Relaxed structures: V3C2F

The amount of Sn in V3C2F was varied, by putting it in place of one V atom (4-fold site) in cells of 24 and 12 atoms. In each cell the atoms and the lattice relaxed.

Sn substituting for V (4-fold site) in V3C2F (P-4m2), 8.33% Sn, spin-polarized, relaxed in PBE (VASP):
{"group": "I-4m2", "cell": {"a": 5.592, "c": 16.741}, "sites": [["C", "8i", 0, 0.2506, 0.4118], ["C", "8i", 0, 0.2591, 0.8854], ["F", "2c", 0, 0.5, 0.25], ["F", "2d", 0, 0.5, 0.75], ["F", "4e", 0, 0, 0.2669], ["Sn", "2a", 0, 0, 0], ["V", "2b", 0, 0, 0.5], ["V", "4f", 0, 0.5, 0.5027], ["V", "8i", 0, 0.2524, 0.6432], ["V", "8i", 0, 0.2594, 0.1373]]}

Sn substituting for V (4-fold site) in V3C2F (P-4m2), 16.7% Sn, spin-polarized, relaxed in PBE (VASP):
{"group": "I-42m", "cell": {"a": 3.946, "c": 17.072}, "sites": [["C", "8i", 0.2362, 0.2362, 0.3887], ["F", "4e", 0, 0, 0.2473], ["Sn", "2a", 0, 0, 0], ["V", "2b", 0, 0, 0.5], ["V", "8i", 0.2478, 0.2478, 0.6471]]}
